Relaxed structures: amorphous Al71Si18K11 oxide

A learned potential made each cell by melting and quenching, and DFT then relaxed it at 0 K.

A cell of the glass, with its volume free (Al28K4O58Si7), relaxed in r2SCAN+rVV10:
97
Lattice="10.7071 0 0 0 10.7071 0 0 0 10.7071" pbc="T T T"
O 1.836 1.631 0.002
K 1.361 7.168 0.231
O 6.811 7.306 0.187
Al 5.104 2.5 0.28
Al 4.064 10.361 0.447
O 6.455 3.731 0.56
Al 8.385 6.735 0.597
Si 5.352 7.673 0.648
O 0.024 9.782 0.58
O 5.307 9.261 0.737
O 2.522 9.78 1.1
O 4.29 1.201 1.248
O 8.28 1.325 1.177
O 3.859 3.577 1.152
Al 2.708 2.16 1.544
O 9.543 7.492 1.76
Al 4.154 5.185 1.917
O 2.492 5.703 1.903
O 4.902 6.9 2.037
O 8.036 5.601 2.122
Al 6.97 4.211 2.231
Al 10.179 9.104 2.17
O 1.442 3.248 2.439
Al 2.276 9.83 2.844
O 8.904 10.077 2.849
Al 8.402 1.145 2.881
Si 1.573 4.854 2.901
O 2.164 0.957 2.977
O 5.409 4.553 3.101
O 0.16 5.516 3.147
O 7.689 2.94 3.171
O 0.804 9.065 3.247
Al 9.28 6.312 3.266
O 9.942 1.975 3.58
Al 4.863 7.92 3.632
O 3.614 9.122 3.627
Al 0.954 2.015 3.672
O 6.364 8.679 3.826
Al 7.858 9.394 4.125
O 2.544 4.675 4.198
O 7.384 0.578 4.312
Al 8.924 3.268 4.366
O 8.965 7.718 4.388
K 4.742 0.511 4.672
O 8.931 4.999 4.713
O 4.481 6.655 4.742
Al 5.077 5.074 4.777
K 2.021 7.386 5.216
O 1.364 2.505 5.382
Al 2.484 3.935 5.75
O 8.736 2.417 5.867
O 6.467 4.99 5.918
O 8.347 9.694 5.949
Al 7.98 0.764 5.963
O 4.241 3.952 6.047
Al 9.259 8.183 6.053
Al 8.14 5.379 6.238
O 0.315 0.35 6.484
O 0.095 8.453 6.75
O 1.568 4.919 6.778
Si 0.873 1.833 6.887
O 2.456 9.647 6.929
O 8.569 6.906 7.071
Al 5.434 4.49 7.302
Si 0.905 9.733 7.257
O 5 0.42 7.435
O 7.452 1.311 7.55
O 2.266 1.847 7.682
Al 8.765 2.707 7.706
O 8.584 4.519 7.71
O 10.501 2.547 7.783
Al 3.808 10 7.965
O 5.073 5.86 8.217
O 4.554 8.428 8.155
Si 1.594 5.344 8.33
Al 5.797 1.633 8.405
O 6.305 3.453 8.394
O 2.541 6.704 8.415
K 6.974 8.959 8.374
Al 9.223 6.162 8.674
Si 4.1 7.01 8.729
O 0.183 5.852 8.836
O 0.602 9.9 8.904
Al 2.581 2.525 9.277
O 2.209 4.211 9.281
O 4.318 2.357 9.392
O 8.499 2.575 9.58
O 3.21 10.388 9.581
O 8.594 10.573 9.644
Al 7.428 4.002 9.741
O 9.223 7.744 9.72
Al 9.81 9.38 9.842
O 6.351 1.235 10.113
O 8.386 5.41 10.082
Si 7.995 1.181 10.347
O 4.198 7.041 10.372
Al 1.553 10.524 10.457

A cell of the glass, with its volume free (Al29K5O60Si7), relaxed in r2SCAN+rVV10:
101
Lattice="10.7995 0 0 0 10.7995 0 0 0 10.7995" pbc="T T T"
O 6.908 2.553 0.181
O 1.971 3.877 0.195
Si 8.823 5.583 0.414
O 8.761 0.79 0.504
O 2.203 7.878 0.53
O 5.371 7.934 0.51
Al 9.306 8.283 0.621
Si 1.457 9.313 0.692
Al 8.636 2.534 0.803
Al 3.477 4.728 0.752
O 4.239 1.222 0.932
O 7.152 5.687 0.855
O 10.745 9.008 1.232
O 10.301 2.995 1.389
Al 5.963 6.733 1.675
Al 1.267 3.32 1.836
O 9.695 5.49 1.78
O 2.344 10.077 1.806
O 4.595 5.713 1.906
Al 3.051 0.848 2.152
O 8.631 7.825 2.212
K 5.604 10.251 2.223
O 1.661 1.769 2.428
O 2.687 4.358 2.384
O 8.167 2.939 2.601
K 10.273 0.377 2.7
Al 9.625 3.958 2.776
O 6.239 7.549 3.241
Al 9.518 6.621 3.292
Al 4.05 4.742 3.406
O 5.385 3.57 3.49
K 2.022 8.24 3.539
O 0.374 3.794 3.623
Al 7.754 8.444 3.613
O 7.788 10.163 3.714
O 3.874 0.853 3.78
Al 7.035 3.176 3.933
O 0.325 6.562 3.91
O 8.779 5.104 3.964
O 6.452 1.554 4.375
O 4.248 9.05 4.372
Al 4.591 2.264 4.615
O 3.996 6.141 4.569
Al 5.032 7.568 4.608
Al 0.6 5.107 4.727
O 8.745 7.556 4.711
Si 7.323 0.313 4.978
O 3.49 3.714 5.012
K 1.356 1.956 5.216
Al 3.942 10.48 5.355
O 7.359 3.697 5.575
O 2.068 10.272 5.555
Al 8.47 4.987 5.707
O 6.188 10.313 5.773
O 8.609 0.744 5.868
Al 3.483 5.17 6.007
O 10.237 4.7 6.146
O 5.928 7.47 6.083
O 10.377 9.191 6.064
O 4.145 1.422 6.173
O 1.713 5.475 6.156
Al 9.115 7.724 6.461
Si 1.01 9.704 6.628
O 7.982 6.173 6.902
Al 6.222 8.993 6.957
O 8.084 9.04 7.058
O 4.405 9.628 7.09
Al 9.227 10.443 7.133
Si 0.378 5.599 7.248
O 4.562 5.525 7.328
O 10.507 7.019 7.276
O 0.245 0.106 7.525
Al 6.284 6.355 7.585
O 1.939 8.892 7.736
Al 3.913 1.863 7.858
K 7.838 2.676 7.932
Si 3.296 9.662 8.249
O 2.851 0.478 8.421
O 3.138 3.447 8.366
O 6.206 7.982 8.519
O 0.738 4.951 8.62
O 8.607 0.254 8.712
O 5.324 1.975 8.795
Al 1.086 0.617 9.019
Al 4.448 4.674 8.957
O 6.277 5.056 8.963
O 0.62 2.211 9.183
Al 1.559 3.612 9.329
O 4.012 9.021 9.557
Al 6.071 8.926 9.993
O 3.652 5.908 10.065
O 1.225 10.167 10.156
O 6.305 10.736 10.201
Si 7.994 10.758 10.164
O 9.311 6.857 10.422
Al 5.338 1.812 10.545
O 8.6 4.148 10.488
Al 6.628 4.269 10.53
Al 3.694 7.578 10.561
O 8 9.142 10.578
O 4.813 3.818 10.655

A cell of the glass, with its volume free (Al28K4O60Si8), relaxed in r2SCAN+rVV10:
100
Lattice="10.9214 0 0 0 10.9214 0 0 0 10.9214" pbc="T T T"
O 3.313 0.296 0.006
Al 7.98 0.687 0
O 0.625 5.083 0.169
O 9.546 6.965 0.241
O 9.23 2.083 0.261
Al 10.4 9.774 0.391
O 0.331 0.416 0.736
K 7.072 3.965 1.004
Si 10.626 6.04 1.026
K 6.936 8.353 1.083
O 2.913 8.671 1.242
Al 3.612 10.271 1.447
O 4.601 2.336 1.49
Al 10.517 1.776 1.603
O 7.83 0.295 1.762
O 0.693 7.131 1.77
O 5.22 10.1 1.921
O 9.711 9.344 2
O 9.737 5.189 2.117
O 0.951 2.648 2.251
Si 2.043 7.856 2.287
Al 6.33 0.191 2.685
O 2.812 0.238 2.754
O 7.508 6.528 2.941
Al 4.904 2.933 3.082
Al 8.865 10.566 3.134
O 9.771 1.215 3.215
Al 2.162 1.863 3.155
O 5.587 4.498 3.223
Si 8.947 5.934 3.35
O 2.879 6.97 3.306
Al 10.468 8.502 3.342
O 1.243 8.978 3.28
O 5.951 1.559 3.762
O 10.022 6.969 3.941
O 7.211 10.049 3.874
Al 6.221 5.879 4.037
O 3.396 2.764 4.09
Al 2.018 10.345 4.096
O 5.466 7.57 4.196
O 8.464 4.835 4.437
O 1.257 0.945 4.525
O 9.845 9.717 4.491
Al 3.743 7.72 4.625
Al 10.565 1.666 4.797
K 1.528 5.13 4.986
Al 6.638 8.73 4.96
O 10.491 3.391 5.129
O 3.119 9.38 5.065
Al 5.961 1.313 5.537
Si 9.262 4.228 5.739
O 7.974 8.036 5.741
O 6.003 5.506 5.817
O 4.273 0.742 5.91
Al 3.635 2.442 5.885
O 3.36 6.816 6.016
Al 9.382 8.968 6.029
O 5.39 2.892 6.085
O 9.859 1.069 6.247
O 5.57 9.215 6.293
O 7.235 0.695 6.457
O 8.118 3.421 6.516
Al 3.987 10.046 6.483
O 9.759 5.496 6.625
O 2.166 2.685 6.679
O 10.698 8.003 6.656
Al 6.522 4.06 6.759
Al 4.597 5.993 6.795
Si 8.647 0.731 7.223
Si 10.25 6.748 7.532
O 8.971 10.004 7.493
O 4.008 4.553 7.553
Al 5.475 8.755 8.057
O 3.889 9.495 8.115
Al 1.46 2.411 8.215
O 5.252 6.944 8.209
O 6.552 4.657 8.398
O 0.459 6.138 8.494
O 9.013 7.344 8.57
O 8.582 1.453 8.687
O 10.834 3.156 8.668
O 1.486 0.873 8.879
Al 8.441 9.111 8.925
Si 3.758 4.017 9.071
O 6.76 9.039 9.116
O 2.142 3.902 9.205
Si 5.83 5.783 9.279
O 4.321 2.58 9.431
Al 0.516 4.666 9.423
K 2.449 7.659 9.352
Al 9.331 2.824 9.501
O 9.103 4.546 9.786
Al 8.603 6.182 9.915
O 4.478 5.197 10.006
Al 1.602 0.012 10.321
O 6.901 6.331 10.339
O 0.821 9.326 10.32
O 8.895 10.069 10.379
O 6.362 1.132 10.614
Al 4.691 1.569 10.812

A cell of the glass, with its volume free (Al29K5O60Si7), relaxed in r2SCAN+rVV10:
101
Lattice="10.7538 0 0 0 10.7538 0 0 0 10.7538" pbc="T T T"
O 0.536 1.754 0.235
Al 4.973 3.445 0.16
O 9.99 4.422 0.208
Al 0.167 5.977 0.284
O 3.17 3.018 0.398
O 1.79 5.234 0.522
O 4.758 5.336 0.469
O 3.284 7.633 0.653
Al 9.633 1.039 0.884
O 7.565 5.083 0.912
O 8.011 8.546 0.948
Si 6.97 9.77 0.917
O 7.769 0.428 0.963
Al 6.284 6.154 1.092
Al 1.892 2.14 1.292
O 10.263 10.226 1.491
Al 8.824 4.132 1.581
O 5.784 3.125 1.707
O 10.506 7.051 1.671
Al 9.589 8.563 1.671
O 9.217 2.38 1.97
O 5.84 9.597 2.052
Al 2.287 4.744 2.186
Al 2.686 7.816 2.231
O 2.668 0.925 2.269
O 1.212 3.348 2.424
O 6.207 7.006 2.62
O 1.924 6.326 2.844
O 3.771 4.188 3.001
O 1.62 9.03 2.966
Si 5.531 8.383 3.118
Al 10.419 2.846 3.24
Si 5.119 3.302 3.161
O 9.416 4.41 3.223
O 3.969 8.105 3.337
Al 0.222 10.138 3.253
Al 0.404 7.247 3.487
O 9.869 8.72 3.453
O 0.034 1.085 3.627
Si 3.347 1.079 3.71
O 4.809 1.779 3.7
K 7.655 0.623 4.027
O 6.046 3.859 4.426
O 3.618 10.419 4.469
O 6.016 8.955 4.55
O 10.274 6.313 4.656
O 2.419 1.904 4.774
K 3.899 5.977 4.773
Al 2.303 9.122 4.893
O 10.525 3.093 5.025
Al 9.73 4.708 5.042
O 1.556 7.548 4.98
K 7.994 7.415 5.127
O 0.862 10.159 5.285
Al 0.57 1.43 5.398
Al 4.854 9.737 5.62
Si 6.898 3.753 5.845
O 8.093 4.83 5.809
O 7.535 2.297 6.172
Al 0.535 6.753 6.183
O 8.443 9.745 6.201
O 3.485 8.877 6.296
O 9.977 0.85 6.42
Al 2.964 2.55 6.37
O 3.106 4.251 6.644
Al 10.243 9.8 6.638
O 0.081 5.098 6.665
O 5.878 10.376 6.828
O 1.357 2.156 6.94
O 10.123 7.902 6.887
O 4.713 6.546 7.102
O 4.168 1.654 7.236
O 5.88 3.964 7.173
Al 8.818 1.772 7.284
Si 7.347 9.953 7.328
Al 0.547 3.641 7.455
O 1.707 7.272 7.604
Al 3.418 7.64 7.568
Al 4.286 4.994 7.704
O 9.721 3.05 8.126
Al 5.254 2.56 8.196
O 7.167 8.589 8.2
O 7.817 0.544 8.268
O 0.244 9.783 8.284
Al 0.318 8.051 8.431
K 8.426 5.922 8.477
K 2.251 0.425 8.924
O 1.167 3.74 9.123
O 4.263 3.761 9.104
O 4.133 8.289 9.082
O 3.328 5.914 9.208
Al 5.846 8.632 9.298
O 10.581 7.032 9.723
O 6.038 2.226 9.777
Al 10.366 2.989 9.895
Al 2.602 4.346 9.941
Al 7.372 1.055 9.99
O 8.959 1.846 10.171
O 6.251 10.095 10.217
Si 4.147 6.842 10.314
O 5.833 7.272 10.451

A cell of the glass, with its volume free (Al28K4O58Si7), relaxed in r2SCAN+rVV10:
97
Lattice="10.7513 0 0 0 10.7513 0 0 0 10.7513" pbc="T T T"
O 2.603 3.896 0.135
O 4.496 6.168 0.09
Al 9.002 1.694 0.181
Si 5.672 5.025 0.156
O 7.334 1.165 0.332
Al 0.72 7.378 0.428
O 0.605 5.558 0.511
Al 2.624 5.565 0.638
K 4.496 1.889 0.698
Al 6.879 10.297 0.673
O 8.561 9.464 0.947
O 9.981 1.533 1.603
K 4.164 8.578 1.63
O 5.567 4.659 1.783
K 8.711 5.688 1.956
O 0.317 7.843 2.078
O 3.014 5.442 2.32
O 6.526 9.935 2.396
O 1.656 10.07 2.52
K 1.056 3.718 2.555
Al 8.269 9.407 2.725
O 2.816 1.792 2.934
Si 4.509 5.263 2.89
Si 1.128 8.633 3.224
Al 9.71 1.475 3.299
O 5.609 1.647 3.343
Si 1.934 0.568 3.532
O 8.442 0.251 3.602
O 4.925 6.66 3.595
O 2.477 7.878 3.616
O 8.194 7.96 3.574
Al 6.624 0.365 3.756
O 9.644 3.127 3.896
Al 4.192 2.321 3.964
O 4.337 4.129 4.07
O 0.439 0.956 4.183
O 8.416 5.344 4.523
O 0.275 8.921 4.576
Al 3.641 7.245 4.655
O 2.59 0.065 4.901
Al 8.135 6.983 4.972
Si 8.953 3.943 5.113
O 6.223 10.298 5.277
O 3.777 2.444 5.64
O 7.796 3.011 5.695
Al 1 0.001 5.846
O 3.224 6.011 5.793
O 6.542 7.085 5.829
O 4.161 8.499 5.82
Al 3.757 4.238 5.862
Al 5.911 8.69 5.933
O 9.254 7.427 6.243
O 10.059 4.374 6.328
Al 0.06 8.363 6.304
O 1.967 4.069 6.554
O 1.746 9.226 6.666
O 10.289 10.083 6.761
O 1.415 1.442 6.887
Al 6.093 0.202 7.037
Al 3.196 1.536 6.999
O 5.155 4.571 7.021
Al 2.012 5.769 7.072
O 0.615 6.774 7.095
Si 3.297 9.214 7.1
O 5.853 1.88 7.211
Al 0.478 3.028 7.176
O 3.97 10.71 7.249
Al 7.793 2.276 7.258
Al 6.224 5.983 7.254
Al 9.639 5.972 7.3
O 7.804 0.485 7.46
O 9.694 2.098 7.541
O 6.091 9.27 7.56
O 7.86 5.601 7.665
Al 9.478 0.375 7.882
Al 5.454 3.225 8.271
O 3.655 2.586 8.366
O 3.404 8.364 8.426
O 7.278 3.286 8.603
O 2.902 5.552 8.61
O 5.58 6.941 8.621
O 0.966 3.539 8.851
O 9.8 5.457 9.017
Al 6.439 8.475 9.073
Al 2.709 3.817 9.172
O 8.177 8.64 9.244
Al 8.177 4.642 9.276
Al 3.785 6.959 9.356
O 9.558 0.159 9.699
O 5.148 3.873 9.913
Al 10.739 4.394 10.043
O 10.61 8.461 10.176
Si 9.282 9.315 10.19
O 9.302 3.402 10.42
O 5.818 9.354 10.449
O 7.198 5.409 10.563
O 2.413 7.245 10.725

A cell of the glass, with its volume free (Al28K4O58Si7), relaxed in r2SCAN+rVV10:
97
Lattice="10.5939 0 0 0 10.5939 0 0 0 10.5939" pbc="T T T"
O 1.757 1.26 0.198
K 5.486 5.265 0.181
Al 9.489 0.581 0.501
Al 1.681 5.117 0.531
O 0.481 3.777 0.608
O 9.004 5.493 0.765
Si 7.132 2.076 0.983
O 9.492 8.087 1.027
O 1.001 6.587 1.099
O 7.856 0.613 1.152
O 8.219 3.309 1.241
O 4.037 8.58 1.318
O 1.324 9.263 1.28
Al 1.062 2.243 1.417
O 3.04 4.713 1.507
Si 0.439 7.992 1.594
O 10.348 1.033 1.979
K 7.069 8.752 2.101
O 6.072 2.374 2.17
Al 8.956 4.6 2.573
O 4.988 6.259 2.661
Al 4 7.711 2.801
O 1.997 2.442 2.857
K 2.734 0.017 3.185
O 10.023 3.269 3.157
Al 3.253 5.177 3.189
O 0.302 8.011 3.207
O 2.597 6.878 3.422
O 5.993 0.024 3.498
O 7.465 5.087 3.489
Al 9.831 1.442 3.679
Al 6.521 1.631 3.666
O 9.845 5.724 3.796
Al 1.007 3.288 3.99
Al 5.857 5.588 3.996
Al 0.925 6.438 4.047
O 1.739 4.818 4.242
O 4.547 8.624 4.178
O 8.188 1.765 4.288
O 4.414 4.687 4.571
O 8.529 7.904 4.635
Al 10.102 8.659 4.628
O 10.11 10.406 4.6
Si 5.45 9.803 4.788
Al 8.387 6.009 4.86
O 0.43 2.035 5.089
O 6.071 2.301 5.342
O 6.433 6.573 5.344
O 4.409 0.279 5.501
O 0.692 7.522 5.559
Al 7.806 2.595 5.829
O 6.659 9.476 5.77
Al 0.553 0.503 5.946
O 8.364 4.234 5.917
O 1.842 9.97 6.008
Si 4.891 1.577 6.324
Al 4.02 4.378 6.308
Al 7.766 8.188 6.28
Al 2.164 8.348 6.432
O 3.749 2.674 6.541
O 8.701 6.556 6.649
Al 5.416 6.838 6.825
O 3.727 7.513 6.823
O 2.58 5.1 7.061
O 9.43 8.816 7.081
O 0.103 5.394 7.292
O 8.169 1.994 7.448
Al 8.957 4.995 7.39
O 5.143 5.207 7.356
O 10.368 0.733 7.521
Al 10.354 7.225 7.472
O 5.572 1.162 7.701
O 6.618 7.807 7.688
Si 1.327 4.552 7.949
O 1.458 7.684 7.944
O 0.871 3.042 8.045
Al 9.853 2.315 8.278
Al 2.891 6.64 8.311
Al 9.53 10.02 8.343
Al 7.022 1.217 8.619
O 9.028 4.046 8.823
O 7.815 10.188 8.855
O 9.663 6.951 9.141
Al 6.807 8.675 9.194
O 1.921 5.265 9.338
K 3.822 1.785 9.513
O 3.928 7.169 9.622
O 2.877 9.604 9.629
O 5.431 9.396 9.891
O 10.332 10.064 9.922
O 9.501 1.962 9.982
O 6.557 2.141 10.058
O 7.391 7.458 10.34
Si 4.035 8.675 10.283
Al 1.484 10.199 10.431
Al 9.38 3.785 10.545
Si 8.925 6.956 10.561
